Relaxed crystal structures

AsTeBr (C2/m), relaxed in r2SCAN+rVV10:
{"group": "C2/m", "cell": {"a": 13.204, "b": 3.938, "c": 8.67, "beta": 130.41}, "sites": [["As", "4i", 0.1245, 0, 0.2539], ["Te", "4i", 0.1883, 0, 0.614], ["Br", "4i", 0.4241, 0, 0.144]]}

AsTeCl (C2/m), relaxed in r2SCAN+rVV10:
{"group": "C2/m", "cell": {"a": 12.867, "b": 3.884, "c": 8.348, "beta": 129.68}, "sites": [["As", "4i", 0.1206, 0, 0.2494], ["Te", "4i", 0.1899, 0, 0.6254], ["Cl", "4i", 0.4315, 0, 0.1517]]}

NbTeI (C2/m), relaxed in r2SCAN+rVV10:
{"group": "C2/m", "cell": {"a": 14.828, "b": 3.654, "c": 6.593, "beta": 101.76}, "sites": [["Nb", "4i", 0.2549, 0, 0.1817], ["Te", "4i", 0.1071, 0, 0.8539], ["I", "4i", 0.3566, 0, 0.6264]]}

BaPdTe2 (Cmcm), relaxed in r2SCAN+rVV10:
{"group": "Cmcm", "cell": {"a": 7.661, "b": 11.776, "c": 5.949}, "sites": [["Ba", "4c", 0, 0.3574, 0.25], ["Pd", "4a", 0, 0, 0], ["Te", "8g", 0.2364, 0.1058, 0.25]]}

ThHfTe4I4 (C2), relaxed in r2SCAN+rVV10:
{"group": "C2", "cell": {"a": 7.542, "b": 13.942, "c": 7.71, "beta": 111.76}, "sites": [["Th", "2a", 0, 0.156, 0], ["Hf", "2a", 0, 0.8762, 0], ["Te", "4c", 0.339, 0.0023, 0.115], ["Te", "4c", 0.1317, 0.0052, 0.3386], ["I", "4c", 0.2847, 0.3064, 0.2505], ["I", "4c", 0.2427, 0.2283, 0.7578]]}

ZrTe2Br2 (C2/m), relaxed in r2SCAN+rVV10:
{"group": "C2/m", "cell": {"a": 6.957, "b": 13.038, "c": 7.446, "beta": 114.06}, "sites": [["Zr", "4g", 0, 0.1443, 0], ["Te", "4i", 0.3609, 0, 0.1261], ["Te", "4i", 0.1361, 0, 0.3476], ["Br", "8j", 0.2819, 0.2829, 0.233]]}
